Relaxed structures from a DFT study of the ligand transfer F* + Hhfac → hfac* + HF, which hands hfac to a top Hf atom (originally bonded to 6 F) on HfF4(-111)

They can include metastable forms and reference structures, such as a clean host or a free molecule. Learned potentials proposed many of the starting structures, and made any amorphous part.

A slab (156 F and 39 Hf atoms), relaxed in r2SCAN+rVV10 with the first 69 atoms held:
195
Lattice="12.5099 0 0 -5.5877 14.193 0 0 0 35" pbc="T T F"
F 2.806 2.562 6
F 9.289 7.303 6.003
F 3.25 12.025 6.001
F 7.399 2.317 6.46
F 1.357 7.042 6.458
F 7.832 11.774 6.458
F 9.179 4.508 6.99
F 3.135 9.234 7.002
F -2.896 13.965 7
Hf 2.873 1.562 7.592
Hf 9.352 6.297 7.591
Hf 3.318 11.026 7.593
F 4.962 1.694 7.654
F -1.068 6.424 7.657
F 5.406 11.157 7.656
F 10.967 2.08 7.878
F 4.935 6.812 7.878
F -1.099 11.543 7.879
F 0.926 1.595 8.066
F 7.404 6.326 8.066
F 1.37 11.058 8.068
Hf 6.797 2.468 8.224
Hf 0.766 7.2 8.225
Hf 7.242 11.93 8.226
F 5.95 4.295 8.403
F -0.084 9.026 8.404
F 6.392 13.757 8.407
F 2.838 3.26 8.813
F 9.318 7.992 8.816
F 3.283 12.723 8.813
F 7.476 0.687 8.967
F 1.449 5.42 8.967
F 7.925 10.15 8.967
F 8.323 3.148 9.326
F 2.291 7.88 9.329
F -3.742 12.61 9.329
F 3.163 0.768 9.55
Hf 11.789 1.54 9.489
F 9.638 5.498 9.549
Hf 5.758 6.271 9.489
Hf -0.275 11.001 9.49
F 3.607 10.232 9.551
F 9.937 0.584 9.859
F 3.909 5.311 9.859
F -2.126 10.045 9.86
F 5.786 2.323 10.029
F 0.604 3.093 10.028
F -0.245 7.053 10.029
F 7.082 7.824 10.027
F 6.231 11.78 10.029
F 1.05 12.554 10.03
F 10.603 3.17 10.136
F 4.571 7.9 10.135
F -1.461 12.632 10.136
F 0.861 0.434 10.394
F 7.336 5.162 10.395
F 1.303 9.893 10.395
Hf 2.266 4.192 10.596
Hf 8.743 8.924 10.597
Hf 2.71 13.655 10.597
F 3.833 2.986 11.087
Hf 9.09 4.203 11.057
F -2.197 7.72 11.088
Hf 3.058 8.934 11.057
F 4.281 12.452 11.087
Hf -2.975 13.665 11.057
F 6.87 0.623 11.476
F 0.838 5.354 11.476
F 7.316 10.086 11.477
F 11.543 1.486 11.616
F 5.511 6.219 11.617
F -0.522 10.949 11.618
F 4.399 0.501 11.7
F -1.633 5.233 11.698
F 4.845 9.964 11.7
F 7.499 3.023 11.784
F 1.466 7.754 11.785
F -4.567 12.486 11.784
Hf 5.532 2.192 12.039
Hf -0.5 6.923 12.04
Hf 5.977 11.654 12.041
F 9.229 0.401 12.24
F 3.197 5.132 12.239
F -2.836 9.863 12.241
F 1.705 3.046 12.297
F 8.182 7.777 12.296
F 2.15 12.508 12.296
F 9.873 3.011 12.583
F 8.556 5.347 12.65
F 3.839 7.742 12.583
F 2.522 10.079 12.649
F -2.194 12.473 12.585
F 2.078 0.615 12.652
F 5.466 4.085 12.85
F -0.567 8.816 12.852
F 5.911 13.547 12.852
F 3.925 2.246 13.425
F -2.108 6.977 13.425
F 4.369 11.709 13.425
Hf 10.635 1.262 13.453
Hf 4.602 5.993 13.452
Hf -1.431 10.724 13.454
F 0.118 1.55 13.842
F 6.302 1.583 13.816
F 0.27 6.314 13.817
F 6.595 6.28 13.843
F 0.562 11.011 13.844
F 6.747 11.047 13.818
Hf 2.057 2.11 14.176
Hf 8.534 6.842 14.175
Hf 2.501 11.573 14.175
F 8.719 1.538 14.315
F 2.685 6.268 14.317
F -3.347 11.001 14.319
F 1.407 4.041 14.516
F 7.884 8.774 14.514
F 1.85 13.504 14.512
F 10.744 2.779 14.937
F 4.711 7.51 14.935
F -1.321 12.241 14.94
F 2.692 0.234 14.994
F 9.168 4.965 14.991
F 3.132 9.696 14.989
F 10.75 0.113 15.168
F 4.715 4.843 15.166
F -1.318 9.574 15.169
Hf 7.217 1.142 15.637
Hf 1.183 5.872 15.641
Hf 7.661 10.604 15.642
F 3.466 2.507 15.738
F -2.567 7.237 15.739
F 3.911 11.966 15.738
F 5.327 0.177 15.772
F -0.705 4.906 15.771
F 5.771 9.637 15.769
F 1.034 2.088 16.009
F 7.51 6.823 16.007
F 1.478 11.556 16.009
F 6.021 2.729 16.1
F -0.014 7.458 16.103
F 6.465 12.19 16.105
F 8.698 0.01 16.445
F 8.614 2.582 16.543
Hf 10.106 3.958 16.514
F 2.665 4.744 16.451
F 2.58 7.314 16.543
Hf 4.072 8.689 16.511
F -3.369 9.473 16.451
F -3.451 12.046 16.547
Hf -1.957 13.421 16.519
Hf 4.383 3.821 17.117
Hf -1.651 8.552 17.12
Hf 4.827 13.283 17.118
F 12.145 0.203 17.345
F 6.111 4.936 17.338
F 0.078 9.667 17.343
F 11.394 2.604 17.434
F 5.359 7.335 17.431
F -0.671 12.066 17.438
F 2.105 0.237 17.467
F 8.578 4.967 17.462
F 2.544 9.699 17.461
F 6.879 0.883 17.631
F 0.842 5.617 17.638
F 7.317 10.346 17.638
F 4.377 0.18 18.142
Hf 0.787 1.806 18.062
F 2.609 2.708 18.083
F -1.66 4.914 18.133
Hf 7.261 6.537 18.06
F 9.083 7.44 18.085
F 4.813 9.645 18.13
Hf 1.231 11.269 18.062
F 3.053 12.172 18.084
F 9.975 0.247 18.558
F 5.191 2.584 18.62
F 3.947 4.971 18.564
F -0.849 7.314 18.626
F -2.089 9.708 18.561
F 5.629 12.045 18.627
F 0.419 3.586 19.214
F 6.888 8.314 19.213
F 0.865 13.05 19.218
Hf 5.907 0.834 19.474
Hf -0.141 5.558 19.477
Hf 6.329 10.285 19.476
F 0.743 0.929 19.717
F 7.212 5.66 19.714
F 1.18 10.393 19.717
F 7.406 1.562 20.338
F 1.337 6.292 20.371
F 7.812 10.997 20.378
F 4.682 0.654 20.89
F -1.388 5.33 20.865
F 5.077 10.063 20.861

A slab (5 C, 161 F, 1 H, 39 Hf and 2 O atoms), relaxed in r2SCAN+rVV10 with the first 69 atoms held:
208
Lattice="12.5099 0 0 -5.5877 14.193 0 0 0 35" pbc="T T F"
F 2.806 2.562 6
F 9.289 7.303 6.003
F 3.25 12.025 6.001
F 7.399 2.317 6.46
F 1.357 7.042 6.458
F 7.832 11.774 6.458
F 9.179 4.508 6.99
F 3.135 9.234 7.002
F -2.896 13.965 7
Hf 2.873 1.562 7.592
Hf 9.352 6.297 7.591
Hf 3.318 11.026 7.593
F 4.962 1.694 7.654
F -1.068 6.424 7.657
F 5.406 11.157 7.656
F 10.967 2.08 7.878
F 4.935 6.812 7.878
F -1.099 11.543 7.879
F 0.926 1.595 8.066
F 7.404 6.326 8.066
F 1.37 11.058 8.068
Hf 6.797 2.468 8.224
Hf 0.766 7.2 8.225
Hf 7.242 11.93 8.226
F 5.95 4.295 8.403
F -0.084 9.026 8.404
F 6.392 13.757 8.407
F 2.838 3.26 8.813
F 9.318 7.992 8.816
F 3.283 12.723 8.813
F 7.476 0.687 8.967
F 1.449 5.42 8.967
F 7.925 10.15 8.967
F 8.323 3.148 9.326
F 2.291 7.88 9.329
F -3.742 12.61 9.329
F 3.163 0.768 9.55
Hf 11.789 1.54 9.489
F 9.638 5.498 9.549
Hf 5.758 6.271 9.489
Hf -0.275 11.001 9.49
F 3.607 10.232 9.551
F 9.937 0.584 9.859
F 3.909 5.311 9.859
F -2.126 10.045 9.86
F 5.786 2.323 10.029
F 0.604 3.093 10.028
F -0.245 7.053 10.029
F 7.082 7.824 10.027
F 6.231 11.78 10.029
F 1.05 12.554 10.03
F 10.603 3.17 10.136
F 4.571 7.9 10.135
F -1.461 12.632 10.136
F 0.861 0.434 10.394
F 7.336 5.162 10.395
F 1.303 9.893 10.395
Hf 2.266 4.192 10.596
Hf 8.743 8.924 10.597
Hf 2.71 13.655 10.597
F 3.833 2.986 11.087
Hf 9.09 4.203 11.057
F -2.197 7.72 11.088
Hf 3.058 8.934 11.057
F 4.281 12.452 11.087
Hf -2.975 13.665 11.057
F 6.87 0.623 11.476
F 0.838 5.354 11.476
F 7.316 10.086 11.477
F 11.547 1.484 11.616
F 5.51 6.216 11.615
F -0.528 10.943 11.622
F 4.4 0.5 11.7
F -1.632 5.233 11.696
F 4.843 9.961 11.701
F 7.497 3.025 11.784
F 1.459 7.758 11.785
F -4.569 12.487 11.787
Hf 5.531 2.193 12.038
Hf -0.5 6.924 12.039
Hf 5.978 11.649 12.047
F 9.231 0.398 12.239
F 3.197 5.128 12.241
F -2.841 9.863 12.247
F 1.702 3.044 12.293
F 8.181 7.784 12.3
F 2.151 12.494 12.286
F 2.079 0.616 12.65
F 9.875 3.011 12.579
F 8.554 5.347 12.65
F 3.831 7.733 12.574
F -2.198 12.47 12.588
F 2.523 10.069 12.657
F 5.464 4.086 12.859
F -0.575 8.814 12.867
F 5.911 13.543 12.86
Hf 10.637 1.26 13.448
F 3.924 2.247 13.422
F -2.105 6.968 13.421
F 4.368 11.707 13.427
Hf 4.601 5.995 13.451
Hf -1.437 10.722 13.463
F 0.121 1.543 13.845
F 6.305 1.585 13.808
F 0.272 6.327 13.821
F 6.592 6.292 13.835
F 0.558 11.004 13.85
F 6.738 11.012 13.82
Hf 2.055 2.114 14.171
Hf 8.535 6.85 14.168
Hf 2.5 11.568 14.178
F 8.721 1.545 14.304
F 2.687 6.265 14.319
F -3.356 10.999 14.339
F 1.401 4.044 14.506
F 7.891 8.774 14.542
F 1.868 13.502 14.484
F 10.755 2.783 14.926
F 4.702 7.537 14.912
F -1.323 12.239 14.943
F 2.702 0.239 14.99
F 9.187 4.977 14.994
F 3.126 9.694 15.004
F 10.746 0.13 15.171
F 4.72 4.859 15.18
F -1.344 9.579 15.189
Hf 7.224 1.138 15.625
Hf 1.179 5.877 15.64
F 5.365 0.145 15.745
F 3.464 2.51 15.732
F -2.574 7.268 15.726
Hf 7.654 10.62 15.672
F 3.917 11.957 15.746
F -0.697 4.906 15.771
F 5.769 9.645 15.822
F 1.04 2.097 16.011
F 7.513 6.797 15.993
F 1.471 11.564 16.012
F 6.489 12.232 16.047
F 6.007 2.713 16.092
F -0.036 7.455 16.125
F 2.653 4.739 16.441
F 3.092 14.18 16.43
F 8.628 2.575 16.525
Hf 10.118 3.949 16.508
F 2.555 7.323 16.536
Hf 4.069 8.675 16.521
F -3.396 9.481 16.517
Hf -1.946 13.434 16.514
F -3.434 12.054 16.566
Hf 4.377 3.821 17.111
Hf -1.668 8.546 17.14
Hf 4.834 13.291 17.113
F 12.163 0.209 17.35
F 6.13 4.893 17.341
F 11.408 2.607 17.434
F 5.306 7.256 17.374
F 0.049 9.684 17.362
F 2.121 0.251 17.466
F 8.586 4.931 17.467
F 2.547 9.711 17.479
F -0.67 12.094 17.455
F 6.916 0.93 17.634
F 0.849 5.62 17.644
F 7.285 10.426 17.68
Hf 7.262 6.5 18.028
F 4.43 0.298 18.051
Hf 0.798 1.803 18.062
F 2.62 2.719 18.087
F -1.651 4.917 18.128
F 9.124 7.381 18.075
Hf 1.23 11.284 18.067
F 3.031 12.194 18.092
F 4.808 9.553 18.197
F 9.972 0.288 18.525
F 3.944 5 18.537
F 5.611 12.045 18.536
F 5.216 2.639 18.645
F -0.827 7.325 18.647
F -2.111 9.673 18.629
F 6.89 8.301 18.978
F 0.416 3.579 19.226
F 0.849 13.081 19.213
Hf 5.928 0.872 19.453
Hf -0.137 5.554 19.474
Hf 6.274 10.252 19.524
F -2.508 12.873 19.59
F 0.781 0.928 19.723
F 7.211 5.689 19.722
F 1.131 10.424 19.732
O 7.862 11.447 20.107
F 7.42 1.575 20.348
F 1.348 6.257 20.387
F 4.797 10.64 20.623
C -2.636 12.406 20.843
F 4.691 0.694 20.867
F -1.394 5.391 20.868
C -3.645 11.261 20.869
O 6.958 9.251 21.26
F -1.431 12.023 21.268
F -3.082 13.39 21.62
C -3.447 10.2 21.731
C 8.053 9.252 21.883
F 8.587 6.996 22.132
H -2.543 10.136 22.315
C 8.246 8.073 22.847
F 7.121 7.813 23.507
F 9.217 8.318 23.733

A slab (5 C, 161 F, 1 H, 39 Hf and 2 O atoms), relaxed in r2SCAN+rVV10 with the first 69 atoms held:
208
Lattice="12.5099 0 0 -5.5877 14.193 0 0 0 35" pbc="T T F"
F 2.806 2.562 6
F 9.289 7.303 6.003
F 3.25 12.025 6.001
F 7.399 2.317 6.46
F 1.357 7.042 6.458
F 7.832 11.774 6.458
F 9.179 4.508 6.99
F 3.135 9.234 7.002
F -2.896 13.965 7
Hf 2.873 1.562 7.592
Hf 9.352 6.297 7.591
Hf 3.318 11.026 7.593
F 4.962 1.694 7.654
F -1.068 6.424 7.657
F 5.406 11.157 7.656
F 10.967 2.08 7.878
F 4.935 6.812 7.878
F -1.099 11.543 7.879
F 0.926 1.595 8.066
F 7.404 6.326 8.066
F 1.37 11.058 8.068
Hf 6.797 2.468 8.224
Hf 0.766 7.2 8.225
Hf 7.242 11.93 8.226
F 5.95 4.295 8.403
F -0.084 9.026 8.404
F 6.392 13.757 8.407
F 2.838 3.26 8.813
F 9.318 7.992 8.816
F 3.283 12.723 8.813
F 7.476 0.687 8.967
F 1.449 5.42 8.967
F 7.925 10.15 8.967
F 8.323 3.148 9.326
F 2.291 7.88 9.329
F -3.742 12.61 9.329
F 3.163 0.768 9.55
Hf 11.789 1.54 9.489
F 9.638 5.498 9.549
Hf 5.758 6.271 9.489
Hf -0.275 11.001 9.49
F 3.607 10.232 9.551
F 9.937 0.584 9.859
F 3.909 5.311 9.859
F -2.126 10.045 9.86
F 5.786 2.323 10.029
F 0.604 3.093 10.028
F -0.245 7.053 10.029
F 7.082 7.824 10.027
F 6.231 11.78 10.029
F 1.05 12.554 10.03
F 10.603 3.17 10.136
F 4.571 7.9 10.135
F -1.461 12.632 10.136
F 0.861 0.434 10.394
F 7.336 5.162 10.395
F 1.303 9.893 10.395
Hf 2.266 4.192 10.596
Hf 8.743 8.924 10.597
Hf 2.71 13.655 10.597
F 3.833 2.986 11.087
Hf 9.09 4.203 11.057
F -2.197 7.72 11.088
Hf 3.058 8.934 11.057
F 4.281 12.452 11.087
Hf -2.975 13.665 11.057
F 6.87 0.623 11.476
F 0.838 5.354 11.476
F 7.316 10.086 11.477
F 11.546 1.486 11.615
F 5.508 6.215 11.616
F -0.528 10.935 11.625
F 4.4 0.498 11.701
F -1.629 5.227 11.687
F 4.841 9.962 11.7
F 7.496 3.023 11.785
F 1.455 7.763 11.788
F -4.572 12.488 11.789
Hf 5.531 2.192 12.039
Hf -0.501 6.921 12.039
Hf 5.98 11.649 12.049
F 9.229 0.4 12.238
F 3.196 5.129 12.243
F -2.84 9.858 12.249
F 1.702 3.042 12.29
F 8.18 7.776 12.29
F 2.148 12.5 12.293
F 2.078 0.616 12.649
F 9.874 3.013 12.581
F 3.833 7.736 12.579
F -2.204 12.46 12.58
F 8.552 5.338 12.653
F 2.522 10.07 12.657
F 5.463 4.085 12.86
F -0.585 8.807 12.894
F 5.91 13.545 12.86
Hf 10.634 1.266 13.446
F 3.922 2.247 13.42
F -2.108 6.946 13.402
F 4.365 11.712 13.422
Hf 4.603 5.995 13.454
Hf -1.439 10.72 13.467
F 0.117 1.55 13.844
F 6.297 1.583 13.815
F 0.274 6.322 13.819
F 6.592 6.288 13.836
F 6.727 10.994 13.822
F 0.558 10.993 13.852
Hf 2.055 2.115 14.171
Hf 8.534 6.853 14.163
Hf 2.5 11.567 14.176
F 8.713 1.541 14.304
F 2.691 6.272 14.323
F -3.357 10.989 14.339
F 1.407 4.047 14.498
F 7.875 8.772 14.521
F 1.841 13.496 14.504
F 10.746 2.782 14.932
F 4.717 7.533 14.928
F -1.319 12.262 14.916
F 2.684 0.24 14.988
F 9.184 4.979 15.008
F 3.165 9.697 14.997
F 10.739 0.135 15.164
F 4.729 4.863 15.185
F -1.35 9.613 15.233
Hf 7.217 1.144 15.634
Hf 1.18 5.872 15.638
F 3.475 2.506 15.733
F -2.566 7.286 15.681
Hf 7.656 10.62 15.678
F 3.911 11.97 15.734
F 5.333 0.181 15.77
F -0.695 4.9 15.77
F 5.797 9.638 15.891
F 1.038 2.109 16.008
F 7.524 6.794 15.994
F 1.471 11.544 16.009
F 6.49 12.247 16.012
F 6.027 2.735 16.103
F -0.027 7.454 16.119
F 8.676 0 16.433
F 2.659 4.731 16.434
F 8.629 2.566 16.535
Hf 10.114 3.951 16.516
F 2.571 7.306 16.549
Hf 4.07 8.665 16.532
F -3.457 9.425 16.53
F -3.42 12.038 16.546
Hf -1.955 13.429 16.506
Hf 4.381 3.823 17.117
Hf -1.678 8.532 17.145
Hf 4.833 13.304 17.09
F 12.155 0.218 17.334
F 11.402 2.61 17.443
F 6.117 4.918 17.386
F 5.334 7.285 17.422
F 0.069 9.651 17.423
F 2.537 9.7 17.443
F -0.684 12.06 17.418
F 2.102 0.236 17.458
F 8.574 4.906 17.489
F 6.879 0.895 17.638
F 0.858 5.613 17.639
F 7.328 10.566 17.715
Hf 7.299 6.526 18.036
F 9.226 7.303 18.045
F 4.37 0.191 18.128
Hf 0.794 1.807 18.06
F 2.619 2.703 18.081
F -1.641 4.933 18.124
Hf 1.222 11.271 18.055
F 3.015 12.19 18.071
F 4.749 9.553 18.236
F 9.972 0.269 18.529
F 5.59 12.025 18.486
F 5.185 2.589 18.632
F 3.915 4.973 18.553
F -2.121 9.687 18.587
F -0.788 7.337 18.66
F 7.105 8.412 18.831
F 0.433 3.589 19.215
F 0.812 13.042 19.197
Hf 5.894 0.831 19.47
Hf -0.12 5.564 19.474
Hf 6.28 10.268 19.496
F 0.751 0.935 19.719
F 7.214 5.78 19.755
F 1.347 10.447 19.753
F 7.381 1.541 20.369
F 1.36 6.299 20.379
F 7.744 10.867 20.503
O 4.853 11.219 20.723
O 5.607 8.723 20.765
F 4.657 0.617 20.874
F -1.357 5.339 20.874
F 4.403 6.272 20.98
F 2.789 12.871 21.127
C 4.594 8.548 21.509
C 3.926 10.834 21.493
C 3.684 9.524 21.884
C 4.454 7.108 22.017
C 3.084 11.978 22.073
H 2.845 9.282 22.514
F 1.948 11.535 22.613
F 5.516 6.795 22.766
F 3.353 6.946 22.755
F 3.794 12.595 23.027

A slab (5 C, 161 F, 1 H, 39 Hf and 2 O atoms), relaxed in r2SCAN+rVV10 with the first 69 atoms held:
208
Lattice="12.5099 0 0 -5.5877 14.193 0 0 0 35" pbc="T T F"
F 2.806 2.562 6
F 9.289 7.303 6.003
F 3.25 12.025 6.001
F 7.399 2.317 6.46
F 1.357 7.042 6.458
F 7.832 11.774 6.458
F 9.179 4.508 6.99
F 3.135 9.234 7.002
F -2.896 13.965 7
Hf 2.873 1.562 7.592
Hf 9.352 6.297 7.591
Hf 3.318 11.026 7.593
F 4.962 1.694 7.654
F -1.068 6.424 7.657
F 5.406 11.157 7.656
F 10.967 2.08 7.878
F 4.935 6.812 7.878
F -1.099 11.543 7.879
F 0.926 1.595 8.066
F 7.404 6.326 8.066
F 1.37 11.058 8.068
Hf 6.797 2.468 8.224
Hf 0.766 7.2 8.225
Hf 7.242 11.93 8.226
F 5.95 4.295 8.403
F -0.084 9.026 8.404
F 6.392 13.757 8.407
F 2.838 3.26 8.813
F 9.318 7.992 8.816
F 3.283 12.723 8.813
F 7.476 0.687 8.967
F 1.449 5.42 8.967
F 7.925 10.15 8.967
F 8.323 3.148 9.326
F 2.291 7.88 9.329
F -3.742 12.61 9.329
F 3.163 0.768 9.55
Hf 11.789 1.54 9.489
F 9.638 5.498 9.549
Hf 5.758 6.271 9.489
Hf -0.275 11.001 9.49
F 3.607 10.232 9.551
F 9.937 0.584 9.859
F 3.909 5.311 9.859
F -2.126 10.045 9.86
F 5.786 2.323 10.029
F 0.604 3.093 10.028
F -0.245 7.053 10.029
F 7.082 7.824 10.027
F 6.231 11.78 10.029
F 1.05 12.554 10.03
F 10.603 3.17 10.136
F 4.571 7.9 10.135
F -1.461 12.632 10.136
F 0.861 0.434 10.394
F 7.336 5.162 10.395
F 1.303 9.893 10.395
Hf 2.266 4.192 10.596
Hf 8.743 8.924 10.597
Hf 2.71 13.655 10.597
F 3.833 2.986 11.087
Hf 9.09 4.203 11.057
F -2.197 7.72 11.088
Hf 3.058 8.934 11.057
F 4.281 12.452 11.087
Hf -2.975 13.665 11.057
F 6.87 0.623 11.476
F 0.838 5.354 11.476
F 7.316 10.086 11.477
F 11.546 1.486 11.615
F 5.509 6.216 11.616
F -0.528 10.935 11.625
F 4.4 0.499 11.701
F -1.629 5.227 11.687
F 4.841 9.962 11.7
F 7.497 3.023 11.784
F 1.455 7.763 11.788
F -4.572 12.488 11.789
Hf 5.531 2.192 12.039
Hf -0.501 6.921 12.039
Hf 5.98 11.65 12.049
F 9.229 0.4 12.238
F 3.196 5.129 12.243
F -2.841 9.858 12.249
F 1.702 3.043 12.291
F 8.18 7.776 12.29
F 2.148 12.5 12.293
F 2.078 0.617 12.649
F 9.874 3.013 12.581
F 3.834 7.736 12.579
F -2.204 12.46 12.58
F 8.552 5.339 12.653
F 2.521 10.071 12.656
F 5.463 4.085 12.859
F -0.585 8.807 12.893
F 5.91 13.545 12.86
Hf 10.634 1.267 13.446
F 3.922 2.247 13.421
F -2.108 6.946 13.403
F 4.365 11.712 13.422
Hf 4.603 5.995 13.454
Hf -1.439 10.72 13.467
F 0.117 1.55 13.844
F 6.297 1.583 13.815
F 0.274 6.322 13.819
F 6.592 6.288 13.836
F 6.727 10.994 13.822
F 0.558 10.993 13.852
Hf 2.055 2.114 14.172
Hf 8.534 6.853 14.163
Hf 2.499 11.567 14.175
F 8.713 1.541 14.305
F 2.69 6.272 14.323
F -3.357 10.989 14.339
F 1.405 4.047 14.5
F 7.876 8.772 14.521
F 1.841 13.497 14.503
F 10.745 2.782 14.933
F 4.717 7.532 14.929
F -1.319 12.261 14.917
F 2.684 0.239 14.988
F 9.181 4.978 15.008
F 3.165 9.696 14.996
F 10.739 0.135 15.164
F 4.729 4.862 15.184
F -1.351 9.611 15.231
Hf 7.217 1.144 15.634
Hf 1.18 5.872 15.638
F 3.474 2.506 15.734
F -2.566 7.284 15.682
Hf 7.656 10.62 15.678
F 3.911 11.97 15.734
F 5.332 0.182 15.77
F -0.698 4.902 15.77
F 5.797 9.637 15.889
F 1.039 2.107 16.008
F 7.523 6.797 15.995
F 1.471 11.545 16.009
F 6.49 12.246 16.012
F 6.027 2.735 16.103
F -0.026 7.454 16.119
F 8.675 -0.001 16.433
F 2.661 4.733 16.434
F 8.629 2.566 16.536
Hf 10.113 3.952 16.517
F 2.571 7.306 16.549
Hf 4.07 8.665 16.532
F -3.456 9.426 16.53
F -3.42 12.038 16.547
Hf -1.955 13.429 16.506
Hf 4.382 3.823 17.118
Hf -1.677 8.531 17.145
Hf 4.833 13.304 17.089
F 12.155 0.217 17.332
F 11.403 2.611 17.442
F 6.116 4.92 17.383
F 5.333 7.287 17.423
F 0.068 9.652 17.42
F 2.536 9.7 17.441
F -0.684 12.06 17.418
F 2.102 0.237 17.458
F 8.574 4.907 17.489
F 6.878 0.895 17.638
F 0.857 5.609 17.638
F 7.327 10.564 17.714
Hf 7.298 6.528 18.036
F 9.225 7.305 18.046
F 4.37 0.19 18.129
Hf 0.793 1.806 18.06
F 2.618 2.704 18.081
F -1.643 4.932 18.127
Hf 1.222 11.27 18.054
F 3.015 12.19 18.071
F 4.749 9.556 18.234
F 9.973 0.269 18.528
F 5.592 12.026 18.485
F 5.186 2.588 18.632
F 3.916 4.972 18.555
F -2.119 9.685 18.588
F -0.786 7.335 18.658
F 7.103 8.411 18.835
F 0.431 3.587 19.219
F 0.811 13.04 19.198
Hf 5.894 0.83 19.47
Hf -0.12 5.561 19.474
Hf 6.279 10.27 19.496
F 0.749 0.933 19.718
F 7.208 5.78 19.755
F 1.347 10.447 19.752
F 7.385 1.528 20.372
F 1.364 6.292 20.377
F 7.746 10.866 20.501
O 4.858 11.229 20.724
O 5.599 8.728 20.766
F 4.657 0.621 20.875
F -1.355 5.348 20.878
F 4.387 6.28 20.986
F 2.805 12.892 21.115
C 4.583 8.558 21.507
C 3.924 10.847 21.487
C 3.674 9.537 21.876
C 4.438 7.12 22.019
C 3.083 11.995 22.062
H 2.83 9.3 22.501
F 1.938 11.558 22.588
F 5.497 6.807 22.773
F 3.334 6.964 22.755
F 3.786 12.604 23.025
